Relaxed structures: C2/m BiSe2(100) on P-3m1 SrZn2As2(10-11)

2 cells of BiSe2(100) on 3 of SrZn2As2(10-11), with [010] along [2-1-1-3]; the film is strained by +4.9% and −3.5% in the plane and −0.3% along its normal. The learned potential PET-MAD placed the film on the substrate, for up to three pairs of terminations. DFT then relaxed up to 6 Å on each side of the interface, with the rest of the substrate held and the rest of the film rigid, and the same atoms of each slab alone.

The interface (42 As, 32 Bi, 64 Se, 21 Sr and 42 Zn atoms), relaxed in r2SCAN+rVV10:
201
Lattice="2.1011 8.1093 0 -12.6067 0 0 0 0 64" pbc="T T F"
Zn -8.408 2.88 7.738
Zn -4.205 2.88 7.738
Zn -0.003 2.88 7.738
As -10.51 4.111 7.892
As -6.308 4.111 7.892
As -2.105 4.111 7.892
Sr -8.413 6.382 8.076
Sr -4.211 6.382 8.076
Sr -0.009 6.382 8.076
As -8.413 0.538 8.274
As -4.211 0.538 8.274
As -0.008 0.538 8.274
Zn -10.511 1.651 9.196
Zn -6.309 1.651 9.196
Zn -2.107 1.651 9.196
Zn -10.504 4.517 10.412
Zn -6.302 4.517 10.412
Zn -2.1 4.517 10.412
As -8.407 5.735 11.149
As -4.205 5.735 11.149
As -0.003 5.735 11.149
Sr -10.511 8.035 11.381
Sr -6.309 8.035 11.381
Sr -2.107 8.035 11.381
As -10.509 2.232 11.616
As -6.307 2.232 11.616
As -2.104 2.232 11.616
Zn -8.405 3.435 12.331
Zn -4.202 3.435 12.331
Zn 0 3.435 12.331
Zn -8.405 6.194 13.661
Zn -4.202 6.194 13.661
Zn 0 6.194 13.661
As -10.506 7.382 14.422
As -6.303 7.382 14.422
As -2.101 7.382 14.422
Sr -10.506 1.577 14.622
Sr -6.303 1.577 14.622
Sr -2.101 1.577 14.622
As -8.405 3.88 14.822
As -4.202 3.88 14.822
As 0 3.88 14.822
Zn -10.506 5.069 15.583
Zn -6.303 5.069 15.583
Zn -2.101 5.069 15.583
Zn -10.506 7.827 16.913
Zn -6.303 7.827 16.913
Zn -2.101 7.827 16.913
As -10.506 0.906 17.674
As -6.303 0.906 17.674
As -2.101 0.906 17.674
Sr -8.405 3.21 17.874
Sr -4.202 3.21 17.874
Sr 0 3.21 17.874
As -10.506 5.514 18.075
As -6.303 5.514 18.075
As -2.101 5.514 18.075
Zn -8.405 6.702 18.835
Zn -4.202 6.702 18.835
Zn 0 6.702 18.835
Zn -10.506 1.351 20.165
Zn -6.303 1.351 20.165
Zn -2.101 1.351 20.165
As -8.405 2.539 20.926
As -4.202 2.539 20.926
As 0 2.539 20.926
Sr -10.506 4.843 21.126
Sr -6.303 4.843 21.126
Sr -2.101 4.843 21.126
As -8.405 7.147 21.327
As -4.202 7.147 21.327
As 0 7.147 21.327
Zn -8.405 0.226 22.088
Zn -4.202 0.226 22.088
Zn 0 0.226 22.088
Zn -8.405 2.984 23.417
Zn -4.202 2.984 23.417
Zn 0 2.984 23.417
As -10.529 4.218 24.113
As -6.292 4.164 24.126
As -2.092 4.167 24.225
Sr -8.368 6.493 24.349
Sr -4.234 6.489 24.416
Sr -0.013 6.493 24.39
As -0.008 0.644 24.562
As -8.376 0.691 24.609
As -4.236 0.669 24.601
Zn -10.497 1.843 25.197
Zn -2.118 1.808 25.228
Zn -6.318 1.926 25.451
Zn -10.37 4.684 26.558
Zn -6.281 4.674 26.579
Zn -2.245 4.73 26.698
As -8.352 5.879 27.327
As -4.268 5.868 27.497
As -10.446 2.329 27.613
As -0.008 5.843 27.619
Sr -12.461 0.04 27.674
Sr -4.296 0.064 27.713
As -2.119 2.326 27.77
Zn 0.063 3.416 27.887
Sr -8.439 0.005 28.015
As -6.301 2.362 27.965
Zn -8.382 3.604 28.268
Zn -4.296 3.697 28.657
Se -10.691 0.091 30.342
Se -9.612 4.224 30.377
Bi 0.202 6.19 30.546
Bi -2.067 1.871 30.688
Se -1.911 7.927 30.756
Se -3.646 3.932 31.141
Bi -9.718 2.179 32.227
Bi -8.483 6.141 32.197
Se -5.92 7.183 32.172
Se -7.095 3.152 32.262
Se -0.822 4.34 32.378
Se -1.763 0.034 32.993
Se -11.321 4.338 33.676
Se -12.179 0.3 33.874
Se -5.094 6.582 34.312
Se -6.193 2.516 34.363
Bi -3.761 4.026 34.669
Bi -2.548 8.053 34.774
Se -9.354 1.642 35.359
Se -8.299 5.661 35.388
Bi -11.918 2.395 35.935
Bi -10.867 6.45 35.935
Se -2.592 1.557 36.056
Se -1.542 5.612 36.056
Se -5.945 0.342 37.154
Se -4.895 4.397 37.154
Bi -8.174 3.557 37.273
Bi -7.123 7.612 37.273
Se -11.788 0.217 37.87
Se -10.737 4.271 37.87
Bi -3.839 1.927 38.456
Bi -2.788 5.981 38.456
Se -1.34 3.393 38.799
Se -0.289 7.447 38.799
Se -8.901 1.472 39.428
Se -7.851 5.527 39.428
Se -6.869 0.754 40.411
Se -5.819 4.809 40.411
Se -0.779 2.893 41.041
Se 0.272 6.947 41.041
Bi -11.934 0.305 41.385
Bi -10.884 4.36 41.385
Se -3.985 2.005 41.966
Se -2.934 6.06 41.966
Bi -6.547 2.722 42.568
Bi -5.497 6.777 42.568
Se -9.829 1.884 42.688
Se -8.778 5.939 42.688
Se -0.575 0.669 43.786
Se 0.475 4.724 43.786
Bi -2.804 3.884 43.905
Bi -1.753 7.939 43.905
Se -6.417 0.544 44.503
Se -5.367 4.599 44.503
Bi -11.075 2.254 45.088
Bi -10.025 6.309 45.088
Se -8.576 3.72 45.431
Se -7.526 7.774 45.431
Se -3.531 1.8 46.061
Se -2.48 5.854 46.061
Se -1.499 1.081 47.044
Se -0.448 5.136 47.044
Se -8.015 3.22 47.674
Se -6.964 7.275 47.674
Bi -6.564 0.633 48.018
Bi -5.513 4.687 48.018
Se -11.221 2.332 48.599
Se -10.171 6.387 48.599
Bi -1.177 3.05 49.2
Bi -0.126 7.104 49.2
Se -4.458 2.211 49.321
Se -3.408 6.266 49.321
Se -7.811 0.997 50.419
Se -6.761 5.051 50.419
Bi -11.09 0.157 50.538
Bi -10.04 4.212 50.538
Se -1.049 0.942 51.113
Se 0.002 4.997 51.113
Bi -5.625 2.59 51.796
Bi -4.575 6.645 51.796
Se -4.22 0.022 52.183
Se -3.17 4.077 52.183
Se -10.879 2.24 52.645
Se -9.828 6.295 52.645
Se -8.663 2.219 53.626
Se -7.612 6.273 53.626
Se -2.232 3.679 54.33
Se -1.181 7.734 54.33
Bi -0.701 1.062 54.496
Bi 0.35 5.117 54.496
Se -5.931 2.747 55.104
Se -4.881 6.802 55.104
Bi -9.058 0.094 55.495
Bi -8.007 4.149 55.495
Se 0.445 2.934 56.249
Se 1.496 6.989 56.249

The strained slab of C2/m BiSe2(100) alone (32 Bi and 64 Se atoms), relaxed in r2SCAN+rVV10:
96
Lattice="2.1011 8.1093 0 -12.6067 0 0 0 0 40.32" pbc="T T F"
Se -1.337 3.784 6.625
Bi -0.214 5.848 7.929
Se -10.291 2.326 8.315
Se -9.093 6.432 8.292
Se -2.243 7.511 8.291
Bi -0.401 2.074 8.48
Se -6.508 2.191 9.302
Se -5.76 6.054 9.613
Se -2.701 0.24 9.83
Bi -8.107 4.449 9.91
Bi -10.046 0.154 9.975
Se -0.658 4.324 10.243
Se 0.097 0.557 11.329
Se -11.16 4.424 11.314
Se -6.091 2.493 11.605
Se -5.066 6.576 11.807
Bi -4.565 0.016 12.217
Bi -3.724 4.116 12.226
Se -8.299 5.775 12.792
Se -9.311 1.738 12.864
Bi -11.906 2.459 13.419
Bi -10.855 6.514 13.419
Se -2.581 1.621 13.54
Se -1.53 5.676 13.54
Se -5.934 0.406 14.638
Se -4.883 4.461 14.638
Bi -8.162 3.622 14.757
Bi -7.112 7.676 14.757
Se -11.776 0.281 15.354
Se -10.725 4.336 15.354
Bi -3.827 1.991 15.94
Bi -2.777 6.046 15.94
Se -1.328 3.457 16.283
Se -0.278 7.512 16.283
Se -8.89 1.537 16.912
Se -7.839 5.592 16.912
Se -6.858 0.819 17.895
Se -5.807 4.873 17.895
Se -0.767 2.957 18.525
Se 0.284 7.012 18.525
Bi -11.922 0.37 18.869
Bi -10.872 4.425 18.869
Se -3.973 2.07 19.45
Se -2.923 6.124 19.45
Bi -6.535 2.787 20.052
Bi -5.485 6.841 20.052
Se -9.817 1.949 20.172
Se -8.766 6.003 20.172
Se -0.563 0.734 21.27
Se 0.487 4.788 21.27
Bi -2.792 3.949 21.389
Bi -1.741 8.004 21.389
Se -6.406 0.608 21.987
Se -5.355 4.663 21.987
Bi -11.064 2.319 22.572
Bi -10.013 6.373 22.572
Se -8.564 3.784 22.915
Se -7.514 7.839 22.915
Se -3.519 1.864 23.545
Se -2.469 5.919 23.545
Se -1.487 1.146 24.528
Se -0.437 5.201 24.528
Se -8.003 3.285 25.158
Se -6.953 7.339 25.158
Bi -6.552 0.697 25.502
Bi -5.501 4.752 25.502
Se -11.21 2.397 26.083
Se -10.159 6.451 26.083
Bi -1.165 3.114 26.684
Bi -0.115 7.169 26.684
Se -4.447 2.276 26.805
Se -3.396 6.331 26.805
Se -7.8 1.061 27.903
Se -6.749 5.116 27.903
Bi -11.079 0.222 28.022
Bi -10.028 4.276 28.022
Se -1.037 1.006 28.597
Se 0.014 5.061 28.597
Bi -5.614 2.655 29.28
Bi -4.563 6.709 29.28
Se -4.209 0.087 29.667
Se -3.158 4.141 29.667
Se -10.867 2.304 30.129
Se -9.817 6.359 30.129
Se -8.651 2.283 31.11
Se -7.601 6.338 31.11
Se -2.22 3.743 31.814
Se -1.169 7.798 31.814
Bi -0.689 1.127 31.98
Bi 0.361 5.181 31.98
Se -5.919 2.812 32.588
Se -4.869 6.866 32.588
Bi -9.046 0.158 32.979
Bi -7.996 4.213 32.979
Se 0.457 2.999 33.733
Se 1.507 7.053 33.733
